Relaxed structures: Fm-3m LaTe(100) on P21/m Nb2Se3(10-1)

5 cells of LaTe(100) on 3 of Nb2Se3(10-1), with [031] along [101]; the film is strained by +1.3% and −2.5% in the plane and +0.4% along its normal. The learned potential PET-MAD placed the film on the substrate, for up to three pairs of terminations. DFT then relaxed up to 6 Å on each side of the interface, with the rest of the substrate held and the rest of the film rigid, and the same atoms of each slab alone.

The interface (20 La, 24 Nb, 36 Se and 20 Te atoms), relaxed in r2SCAN+rVV10:
100
Lattice="0 9.9641 0 -10.3585 0 0 0 0 35.84" pbc="T T F"
Se -7.769 6.445 6.711
Se -4.316 6.445 6.711
Se -0.863 6.445 6.711
Se -9.489 9.724 6.848
Se -6.037 9.724 6.848
Se -2.584 9.724 6.848
Se -9.49 3.458 7.21
Se -6.037 3.458 7.21
Se -2.584 3.458 7.21
Nb -7.763 1.621 7.678
Nb -4.31 1.621 7.678
Nb -0.857 1.621 7.678
Nb -7.767 8.319 8.422
Nb -4.314 8.319 8.422
Nb -0.861 8.319 8.422
Nb -9.496 5.904 8.553
Nb -6.044 5.904 8.553
Nb -2.591 5.904 8.553
Nb -9.493 2.658 9.723
Nb -6.04 2.658 9.723
Nb -2.587 2.658 9.723
Se -7.766 0.767 10.015
Se -4.313 0.767 10.015
Se -0.861 0.767 10.015
Se -9.493 7.795 10.222
Se -6.04 7.795 10.222
Se -2.587 7.795 10.222
Se -7.764 4.665 10.369
Se -4.311 4.665 10.369
Se -0.858 4.665 10.369
Se -9.505 2.524 12.704
Se -6.043 2.522 12.711
Se -2.593 2.513 12.688
Se -7.746 9.336 12.798
Se -4.325 9.313 12.762
Se -0.846 9.32 12.773
Se -9.499 6.434 13.025
Se -6.051 6.413 13.031
Se -2.601 6.42 13.028
Nb -4.309 4.518 13.333
Nb -0.864 4.549 13.323
Nb -7.798 4.531 13.358
Nb -0.949 1.232 14.448
Nb -4.316 1.21 14.486
Nb -7.687 1.27 14.474
Nb -2.592 8.783 14.519
Nb -6.014 8.802 14.571
Nb -9.472 8.854 14.589
Nb -5.982 5.534 15.401
Nb -2.635 5.517 15.385
Nb -9.439 5.564 15.373
Se -0.892 3.71 15.816
Se -4.316 3.642 15.862
Se -7.742 3.731 15.916
Se -0.851 7.435 16.098
Se -7.708 7.466 16.246
Se -2.583 0.599 16.349
Se -9.535 0.903 16.253
Se -4.302 7.375 16.292
Se -6.061 0.68 16.393
La -4.168 1.902 18.44
La -10.174 3.689 18.545
La -8.158 9.695 18.481
La -2.221 7.98 18.598
La -6.241 5.963 18.678
Te -2.995 4.864 19.201
Te -7.177 2.835 19.363
Te -9.428 6.75 19.35
Te -0.94 0.851 19.453
Te -5.172 8.91 19.481
Te -4.097 1.84 22.392
Te -10.314 3.818 22.385
Te -6.163 5.811 22.364
Te -2.03 7.808 22.383
Te -8.245 9.796 22.388
La -7.206 2.822 22.545
La -3.057 4.823 22.484
La -9.275 6.803 22.532
La -0.993 0.831 22.573
La -5.138 8.811 22.592
Te -0.995 0.834 25.68
Te -7.21 2.827 25.68
Te -3.067 4.819 25.68
Te -9.282 6.812 25.68
Te -5.139 8.805 25.68
La -4.101 1.829 25.839
La -10.316 3.821 25.839
La -6.172 5.814 25.839
La -2.029 7.807 25.839
La -8.244 9.8 25.839
La -0.992 0.837 28.76
La -7.207 2.83 28.76
La -3.064 4.823 28.76
La -9.279 6.816 28.76
La -5.135 8.809 28.76
Te -4.099 1.833 29.184
Te -10.315 3.826 29.184
Te -6.171 5.819 29.184
Te -2.028 7.811 29.184
Te -8.243 9.804 29.184

The strained slab of Fm-3m LaTe(100) alone (20 La and 20 Te atoms), relaxed in r2SCAN+rVV10:
40
Lattice="0 9.9641 0 -10.3585 0 0 0 0 24" pbc="T T F"
Te -1.009 0.824 6.906
Te -7.224 2.817 6.906
Te -3.08 4.809 6.906
Te -9.295 6.802 6.906
Te -5.152 8.795 6.906
La -4.116 1.82 7.362
La -10.331 3.813 7.362
La -6.188 5.806 7.362
La -2.045 7.798 7.362
La -8.26 9.791 7.362
La -1.011 0.822 10.235
La -7.226 2.815 10.234
La -3.083 4.807 10.234
La -9.298 6.8 10.234
La -5.154 8.793 10.234
Te -4.118 1.818 10.489
Te -10.333 3.811 10.489
Te -6.189 5.804 10.489
Te -2.046 7.796 10.489
Te -8.261 9.789 10.489
Te -1.018 0.822 13.544
Te -7.233 2.815 13.544
Te -3.089 4.807 13.544
Te -9.305 6.8 13.544
Te -5.161 8.793 13.544
La -4.123 1.817 13.703
La -10.338 3.809 13.703
La -6.195 5.802 13.703
La -2.051 7.795 13.703
La -8.266 9.788 13.703
La -1.014 0.825 16.624
La -7.229 2.818 16.624
La -3.086 4.811 16.624
La -9.301 6.804 16.624
La -5.158 8.796 16.624
Te -4.122 1.821 17.048
Te -10.337 3.814 17.048
Te -6.194 5.806 17.048
Te -2.05 7.799 17.048
Te -8.265 9.792 17.048
